Relaxed point defects in Cd4ZnTe5 (R3m)

Each is one defect in a periodic cell, named by the atoms that it adds and removes. Nearby atoms may have rearranged, and its site needn't be the most stable one. Unless it was free, the lattice is the bulk crystal's, which may come from another functional.

Si in place of one Te atom (Cd28SiTe34Zn7), relaxed in r2SCAN+rVV10:
70
Lattice="-9.0854 -7.8682 0 2.2714 -11.8023 0 0 -2.6227 18.6466" pbc="T T T"
Cd -2.31 -11.836 0.034
Cd 0.022 -7.873 0.027
Te -6.79 -9.182 0.923
Te -6.798 -17.079 1.016
Te -4.581 -13.141 1.008
Te -0.004 -13.122 0.983
Te -2.275 -9.189 0.957
Te -4.528 -5.246 1.018
Te -0.001 -5.25 0.978
Cd -6.768 -9.246 3.712
Cd -6.848 -17.078 3.827
Cd -4.485 -13.123 3.809
Cd 0.006 -13.105 3.793
Cd -2.25 -9.169 3.753
Cd 0.068 -5.283 3.773
Cd -4.584 -5.223 3.829
Te 0.042 -2.655 4.671
Te -6.761 -14.455 4.777
Te -4.513 -10.489 4.779
Te -0.024 -10.507 4.815
Te -6.831 -6.622 4.82
Te -2.244 -6.539 4.804
Te -2.24 -14.42 4.863
Zn -8.608 -10.152 7.217
Zn -3.856 -17.943 7.25
Zn -2.058 -7.316 7.256
Zn -6.802 -14.449 7.388
Zn -4.654 -10.519 7.407
Zn -2.289 -14.168 7.524
Zn 0.044 -10.89 7.455
Te -6.805 -11.857 8.184
Te 0.198 -8.115 8.22
Te -4.437 -7.886 8.245
Te -4.466 -15.63 8.254
Te -2.439 -11.636 8.256
Si 1.503 -12.516 8.379
Te -2.14 -3.068 8.352
Cd -6.988 -19.827 10.771
Cd -6.852 -11.74 11.025
Cd -4.595 -15.78 11.107
Cd -2.307 -11.844 11.075
Cd -4.537 -7.852 11.12
Cd 0.02 -7.872 11.056
Cd -2.307 -3.722 11.088
Te -6.839 -17.2 11.954
Te -2.244 -17.011 12.008
Te -4.617 -13.13 12.024
Te -2.265 -9.189 12.031
Te -6.88 -9.111 11.971
Te -0.056 -5.221 11.957
Te -0.074 -13.014 12.289
Cd -6.809 -17.082 14.76
Cd -2.277 -17.054 14.825
Cd -4.568 -13.111 14.836
Cd -6.827 -9.168 14.775
Cd -2.263 -9.177 14.838
Cd -0.009 -5.247 14.771
Cd -0.046 -13.112 15.057
Te -4.545 -18.37 15.828
Te -6.836 -14.459 15.784
Te -4.552 -10.479 15.797
Te -2.267 -6.552 15.821
Te 0.021 -2.644 15.826
Te -2.338 -14.462 15.887
Te 0.013 -10.449 15.882
Cd -4.542 -18.378 18.639
Cd -6.825 -14.437 18.592
Cd -4.529 -10.465 18.6
Cd -2.272 -6.552 18.626
Cd -0.006 -2.637 18.625

Si in place of one Te atom (Cd28SiTe34Zn7, charge +2), relaxed in r2SCAN+rVV10:
70
Lattice="-9.0854 -7.8682 0 2.2714 -11.8023 0 0 -2.6227 18.6466" pbc="T T T"
Cd -6.806 -19.665 0.036
Cd -4.535 -15.769 0.006
Cd -0.04 -7.919 0.037
Cd -6.814 -11.752 0.084
Cd -2.271 -11.828 0.072
Cd -4.538 -7.89 0.061
Cd -2.284 -3.935 0.059
Te -6.816 -17.049 0.998
Te -4.557 -13.145 0.975
Te 0.024 -13.117 1.01
Te -2.28 -9.216 1.05
Te -4.55 -5.263 1.003
Te 0.003 -5.276 0.95
Te -6.818 -9.153 1.07
Cd -0.021 -5.239 3.748
Cd -6.817 -17.053 3.806
Cd -4.552 -13.12 3.776
Cd 0 -13.051 3.808
Cd -4.612 -5.251 3.799
Cd -2.237 -9.195 3.854
Cd -6.768 -9.13 3.876
Te -2.248 -14.407 4.719
Te -2.312 -6.535 4.72
Te -6.831 -14.409 4.755
Te -4.526 -10.509 4.788
Te 0.008 -2.603 4.788
Te -4.572 -18.34 4.895
Te 0.035 -10.476 4.887
Zn -0.015 -3.332 7.24
Zn -2.212 -14.207 7.303
Zn -2.413 -6.472 7.318
Zn -6.811 -14.321 7.37
Zn -4.494 -10.401 7.384
Zn -4.538 -18.264 7.538
Zn 0.089 -10.3 7.527
Te -4.467 -15.532 8.041
Te -0.09 -7.625 8.056
Te -6.749 -11.777 8.218
Te -2.202 -11.658 8.187
Te -4.579 -7.82 8.189
Te -2.359 -3.919 8.217
Si -6.762 -18.341 8.486
Cd -4.346 -15.744 10.833
Cd -0.188 -7.914 10.839
Te -6.803 -17.339 10.863
Cd -6.835 -11.96 11.019
Cd -2.346 -11.861 10.978
Cd -4.49 -7.905 10.985
Cd -2.207 -4.114 11.033
Cd -6.821 -20.016 11.647
Te -2.264 -17.128 12.039
Te -4.557 -13.24 12.034
Te -2.277 -9.279 12.048
Te -0.148 -13.29 12.071
Te -6.67 -9.348 12.067
Te 0.041 -5.413 12.071
Cd -4.491 -13.14 14.844
Cd -2.272 -17.039 14.853
Cd -0.008 -13.23 14.903
Cd -6.786 -9.316 14.9
Cd -2.305 -9.156 14.861
Cd -0.064 -5.304 14.886
Cd -6.834 -17.059 15.56
Te -4.497 -18.461 15.808
Te -0.081 -10.582 15.834
Te -2.287 -14.474 15.902
Te -6.806 -14.358 15.882
Te -4.498 -10.551 15.886
Te -2.313 -6.58 15.882
Te 0.007 -2.688 15.861

Si in place of one Te atom (Cd28SiTe34Zn7, charge +1, atomic moments summing to 0.5 μB), relaxed in r2SCAN+rVV10:
70
Lattice="-9.0854 -7.8682 0 2.2714 -11.8023 0 0 -2.6227 18.6466" pbc="T T T"
Cd -2.273 -11.818 0.007
Cd 0.023 -7.848 0.046
Te -6.8 -9.183 0.918
Te -6.801 -17.071 1.012
Te -4.553 -13.128 0.965
Te 0.012 -13.115 0.997
Te -2.261 -9.184 0.973
Te -4.525 -5.242 1.002
Te 0.007 -5.223 1.016
Cd -6.765 -9.235 3.699
Cd -6.853 -17.062 3.818
Cd -4.485 -13.111 3.762
Cd 0.012 -13.099 3.798
Cd -2.211 -9.163 3.77
Cd -4.574 -5.23 3.802
Cd 0.076 -5.207 3.815
Te -6.76 -14.435 4.766
Te -2.249 -14.42 4.825
Te -4.505 -10.479 4.75
Te -6.831 -6.608 4.785
Te -2.229 -6.519 4.797
Te 0.054 -2.58 4.791
Te 0.002 -10.52 4.872
Zn -3.831 -17.934 7.191
Zn -2.067 -7.326 7.233
Zn -6.799 -14.493 7.365
Zn -4.679 -10.467 7.359
Zn -8.641 -10.332 7.378
Zn -2.381 -14.15 7.453
Zn -0.043 -10.843 7.518
Te -4.482 -15.651 8.24
Te -6.752 -11.899 8.22
Te -2.502 -11.641 8.242
Te 0.182 -8.122 8.226
Te -4.442 -7.872 8.233
Te 0.038 -14.886 8.327
Si 1.352 -12.593 8.402
Cd -6.902 -19.836 10.859
Cd -4.574 -15.772 11.091
Cd -6.821 -11.785 11.051
Cd -2.358 -11.817 11.053
Cd 0.001 -7.887 11.056
Cd -4.507 -7.841 11.097
Cd -2.277 -3.796 11.098
Te -6.827 -17.194 11.925
Te -2.243 -17.017 12.01
Te -6.83 -9.147 11.958
Te -0.031 -5.242 11.967
Te -4.596 -13.153 12.059
Te -2.267 -9.195 12.05
Te -0.08 -13.027 12.18
Cd -6.809 -17.09 14.76
Cd -2.267 -17.046 14.84
Cd -6.832 -9.166 14.794
Cd -0.009 -5.249 14.793
Cd -4.564 -13.111 14.874
Cd -2.271 -9.173 14.864
Cd -0.017 -13.068 14.984
Te -4.54 -18.365 15.816
Te -6.837 -14.468 15.777
Te -2.293 -14.436 15.848
Te -4.559 -10.478 15.807
Te -2.266 -6.549 15.83
Te 0.009 -2.637 15.806
Te 0.013 -10.439 15.887
Cd -4.543 -18.378 18.634
Cd -6.82 -14.439 18.59
Cd -4.526 -10.471 18.618
Cd -2.262 -6.544 18.638
Cd -0.006 -2.624 18.614

Si in place of one Te atom (Cd64SiTe79Zn16, charge -2), relaxed in r2SCAN+rVV10:
160
Lattice="-18.1708 0 0 -9.0854 -15.7364 0 -9.0854 5.2455 18.6466" pbc="T T T"
Te -9.083 -13.179 0.997
Te -22.726 -13.125 0.986
Te -18.168 -13.111 0.999
Te -13.61 -13.12 0.987
Te -20.44 -9.183 0.998
Te -15.903 -9.181 0.999
Te -11.359 -9.194 0.991
Te -6.813 -9.197 0.991
Te -18.173 -5.228 0.983
Te -13.645 -5.238 0.989
Te -9.086 -5.246 0.984
Te -4.532 -5.24 0.991
Te -15.96 -1.278 0.995
Te -11.369 -1.304 0.992
Te -6.799 -1.302 0.992
Te -2.214 -1.276 0.993
Cd -27.256 -13.108 3.779
Cd -22.722 -13.118 3.791
Cd -18.171 -13.113 3.812
Cd -13.619 -13.117 3.793
Cd -24.989 -9.185 3.798
Cd -20.444 -9.178 3.81
Cd -15.9 -9.178 3.812
Cd -11.357 -9.184 3.799
Cd -22.712 -5.24 3.799
Cd -18.173 -5.235 3.788
Cd -13.634 -5.239 3.797
Cd -9.086 -5.245 3.794
Cd -20.446 -1.312 3.775
Cd -15.899 -1.311 3.777
Cd -11.362 -1.309 3.799
Cd -6.808 -1.308 3.799
Te -27.259 -10.492 4.815
Te -22.716 -10.496 4.807
Te -18.173 -10.49 4.814
Te -13.63 -10.496 4.811
Te -24.986 -6.559 4.798
Te -20.441 -6.554 4.806
Te -15.907 -6.553 4.807
Te -11.36 -6.558 4.798
Te -22.713 -2.622 4.814
Te -18.174 -2.62 4.81
Te -13.632 -2.621 4.812
Te -9.084 -2.622 4.797
Te -20.439 1.308 4.811
Te -15.904 1.309 4.812
Te -11.363 1.314 4.809
Te -6.81 1.315 4.811
Zn -27.245 -10.499 7.448
Zn -22.7 -10.499 7.448
Zn -24.969 -6.565 7.435
Zn -20.427 -6.563 7.447
Zn -15.895 -6.563 7.45
Zn -11.343 -6.564 7.435
Zn -22.698 -2.627 7.447
Zn -18.157 -2.63 7.442
Zn -13.617 -2.628 7.445
Zn -9.071 -2.629 7.435
Zn -20.431 1.306 7.444
Zn -15.886 1.304 7.443
Zn -18.167 -10.492 7.461
Zn -13.627 -10.497 7.454
Zn -11.348 1.314 7.452
Zn -6.807 1.315 7.454
Te -29.521 -11.809 8.204
Te -24.976 -11.811 8.204
Te -20.437 -11.807 8.213
Te -15.895 -11.805 8.215
Te -27.244 -7.873 8.189
Te -22.706 -7.873 8.186
Te -18.163 -7.87 8.213
Te -13.614 -7.868 8.185
Te -24.974 -3.943 8.189
Te -20.43 -3.939 8.206
Te -15.889 -3.939 8.206
Te -11.343 -3.942 8.188
Te -22.705 -0.005 8.204
Te -18.161 -0.007 8.203
Te -13.619 -0.006 8.207
Te -9.078 -0.012 8.184
Cd -29.549 -11.808 11.034
Cd -24.969 -11.803 11.032
Cd -27.256 -7.872 11.016
Cd -22.687 -7.882 11.017
Cd -13.649 -7.881 11.014
Cd -20.428 -3.951 11.035
Cd -24.98 -3.935 11.015
Cd -15.906 -3.947 11.035
Cd -11.356 -3.931 11.013
Cd -22.721 0.012 11.033
Cd -18.17 -0.001 11.026
Cd -13.619 0.021 11.036
Cd -9.084 0.03 11.014
Cd -20.394 -11.773 11.058
Cd -15.949 -11.775 11.06
Cd -18.168 -7.92 11.057
Te -29.527 -9.176 12.016
Te -24.986 -9.173 12.016
Te -18.167 -5.266 12.038
Te -27.256 -5.247 12.017
Te -22.718 -5.249 12.018
Te -13.618 -5.249 12.016
Te -24.993 -1.32 12.016
Te -20.445 -1.317 12.021
Te -15.894 -1.313 12.021
Te -11.351 -1.316 12.016
Te -22.736 2.627 12.037
Te -18.173 2.626 12.02
Te -13.613 2.637 12.036
Te -20.46 -9.167 12.068
Te -15.877 -9.167 12.066
Te -9.089 2.597 12.07
Cd -29.546 -9.199 14.842
Cd -24.972 -9.19 14.842
Cd -22.685 -5.254 14.845
Cd -13.637 -5.25 14.841
Cd -27.255 -5.249 14.837
Cd -24.982 -1.298 14.842
Cd -20.438 -1.314 14.845
Cd -15.9 -1.306 14.844
Cd -11.363 -1.292 14.84
Cd -18.179 2.62 14.844
Cd -16.157 -9.334 14.95
Cd -18.158 -5.302 14.878
Cd -22.773 2.638 14.874
Cd -13.59 2.662 14.876
Cd -20.169 -9.33 14.952
Cd -9.104 2.923 14.956
Te -31.819 -10.464 15.813
Te -27.257 -10.49 15.831
Si -18.163 -10.494 15.799
Te -22.693 -10.444 15.813
Te -29.523 -6.562 15.829
Te -24.984 -6.554 15.828
Te -20.456 -6.597 15.811
Te -15.866 -6.599 15.81
Te -27.262 -2.629 15.827
Te -22.717 -2.626 15.829
Te -18.168 -2.639 15.823
Te -13.628 -2.625 15.831
Te -25.045 1.306 15.807
Te -20.462 1.315 15.822
Te -15.893 1.321 15.822
Te -11.33 1.308 15.813
Cd -18.168 -10.482 18.275
Cd -29.541 -6.567 18.644
Cd -24.966 -6.564 18.643
Cd -20.391 -6.582 18.612
Cd -15.942 -6.585 18.611
Cd -27.256 -2.604 18.642
Cd -22.708 -2.618 18.642
Cd -18.17 -2.631 18.638
Cd -13.633 -2.619 18.644
Cd -20.451 1.316 18.637
Cd -15.892 1.319 18.636
Cd -24.987 1.368 18.608
Cd -11.359 1.368 18.614
Cd -22.761 5.216 18.614
Cd -18.169 5.239 18.644
Cd -13.579 5.223 18.613

Si in place of one Te atom (Cd64SiTe79Zn16, charge -1, atomic moments summing to 0.5 μB), relaxed in r2SCAN+rVV10:
160
Lattice="-18.1708 0 0 -9.0854 -15.7364 0 -9.0854 5.2455 18.6466" pbc="T T T"
Cd -18.16 -15.732 0.002
Cd -20.448 -11.81 0.009
Cd -15.887 -11.809 0.001
Cd -18.162 -7.845 0.009
Cd -11.354 -3.941 0.01
Cd -6.809 -3.937 -0.001
Cd -13.652 -0.032 0.039
Te -22.725 -13.118 0.987
Te -18.17 -13.109 1.004
Te -13.623 -13.122 0.99
Te -9.092 -13.123 1.035
Te -20.434 -9.179 0.993
Te -15.904 -9.181 1.002
Te -11.367 -9.189 0.987
Te -6.799 -9.198 0.972
Te -9.079 -5.261 0.998
Te -18.175 -5.222 0.983
Te -13.65 -5.234 0.991
Te -4.506 -5.227 0.967
Te -15.954 -1.276 1.026
Te -11.347 -1.316 1.008
Te -6.804 -1.314 0.999
Te -2.202 -1.265 0.992
Cd -27.264 -13.106 3.836
Cd -22.725 -13.114 3.792
Cd -18.172 -13.112 3.815
Cd -13.624 -13.113 3.791
Cd -24.987 -9.193 3.787
Cd -20.445 -9.175 3.803
Cd -15.9 -9.175 3.811
Cd -11.36 -9.179 3.798
Cd -9.086 -5.255 3.812
Cd -22.698 -5.241 3.783
Cd -18.172 -5.233 3.788
Cd -13.642 -5.246 3.804
Cd -20.444 -1.31 3.79
Cd -15.901 -1.316 3.821
Cd -11.359 -1.312 3.822
Cd -6.81 -1.315 3.815
Te -27.261 -10.48 4.815
Te -22.714 -10.493 4.799
Te -18.175 -10.487 4.802
Te -13.628 -10.493 4.8
Te -24.971 -6.564 4.786
Te -20.436 -6.555 4.802
Te -15.913 -6.555 4.81
Te -11.368 -6.557 4.806
Te -22.707 -2.628 4.808
Te -18.18 -2.624 4.818
Te -13.631 -2.629 4.82
Te -9.086 -2.629 4.81
Te -20.452 1.307 4.816
Te -15.902 1.312 4.818
Te -11.365 1.316 4.804
Te -6.813 1.311 4.802
Zn -22.696 -10.504 7.438
Zn -18.156 -10.495 7.445
Zn -13.601 -10.499 7.437
Zn -24.969 -6.566 7.426
Zn -20.423 -6.565 7.444
Zn -11.34 -6.563 7.447
Zn -22.698 -2.632 7.444
Zn -18.154 -2.634 7.447
Zn -9.07 -2.636 7.445
Zn -20.425 1.303 7.446
Zn -15.879 1.301 7.446
Zn -11.339 1.298 7.443
Zn -6.793 1.297 7.44
Zn -27.237 -10.5 7.452
Zn -15.884 -6.564 7.453
Zn -13.608 -2.633 7.453
Te -29.512 -11.811 8.211
Te -24.971 -11.812 8.209
Te -20.432 -11.811 8.188
Te -15.877 -11.81 8.169
Te -27.245 -7.871 8.194
Te -22.705 -7.874 8.178
Te -18.158 -7.877 8.212
Te -13.617 -7.877 8.203
Te -24.974 -3.945 8.198
Te -20.432 -3.941 8.207
Te -15.888 -3.941 8.209
Te -11.346 -3.943 8.218
Te -22.699 -0.008 8.207
Te -18.157 -0.008 8.207
Te -13.615 -0.01 8.21
Te -9.071 -0.013 8.194
Cd -29.537 -11.816 11.041
Cd -24.966 -11.816 11.039
Cd -20.445 -11.764 11.016
Cd -15.904 -11.785 10.985
Cd -27.261 -7.864 11.018
Cd -22.709 -7.874 11.004
Cd -18.194 -7.913 11.047
Cd -13.65 -7.875 11.033
Cd -20.431 -3.959 11.038
Cd -15.918 -3.955 11.037
Cd -24.976 -3.935 11.023
Cd -11.37 -3.937 11.049
Cd -22.708 0.013 11.035
Cd -18.168 -0.012 11.032
Cd -13.627 0.012 11.035
Cd -9.09 -0.023 11.023
Te -29.536 -9.18 12.022
Te -24.996 -9.181 12.015
Te -22.719 -5.254 12.031
Te -18.172 -5.278 12.049
Te -27.258 -5.241 12.027
Te -24.981 -1.314 12.03
Te -20.443 -1.325 12.028
Te -15.897 -1.325 12.029
Te -22.729 2.627 12.045
Te -18.168 2.614 12.027
Te -13.614 2.623 12.047
Te -9.085 2.62 11.972
Te -20.48 -9.174 12.072
Te -15.904 -9.198 12.059
Te -13.643 -5.257 12.051
Te -11.366 -1.312 12.052
Cd -29.541 -9.164 14.834
Cd -25.019 -9.156 14.831
Cd -27.289 -5.211 14.841
Cd -20.418 -1.367 14.843
Cd -24.995 -1.278 14.847
Cd -15.9 -1.349 14.846
Cd -18.138 2.618 14.842
Cd -8.902 2.994 14.765
Cd -16.054 -9.576 14.887
Cd -20.295 -9.362 14.944
Cd -18.168 -5.364 14.88
Cd -13.712 -5.304 14.873
Cd -22.717 -5.242 14.853
Cd -11.35 -1.208 14.876
Cd -22.671 2.571 14.873
Cd -13.586 2.628 14.88
Te -27.279 -10.495 15.836
Te -22.763 -10.476 15.831
Te -15.931 -6.786 15.798
Te -20.489 -6.621 15.814
Te -29.553 -6.547 15.841
Te -25.025 -6.531 15.836
Te -18.155 -2.706 15.828
Te -27.274 -2.593 15.842
Te -22.732 -2.613 15.833
Te -13.606 -2.642 15.82
Te -25.008 1.338 15.821
Te -20.39 1.259 15.84
Te -15.871 1.285 15.831
Te -11.2 1.455 15.783
Te -31.765 -10.532 15.864
Si -18.268 -10.446 15.899
Cd -18.138 -10.417 18.396
Cd -20.419 -6.571 18.616
Cd -15.933 -6.582 18.606
Cd -22.72 -2.615 18.644
Cd -18.169 -2.639 18.642
Cd -13.615 -2.614 18.633
Cd -24.99 1.37 18.635
Cd -11.338 1.381 18.592
Cd -13.592 5.219 18.64
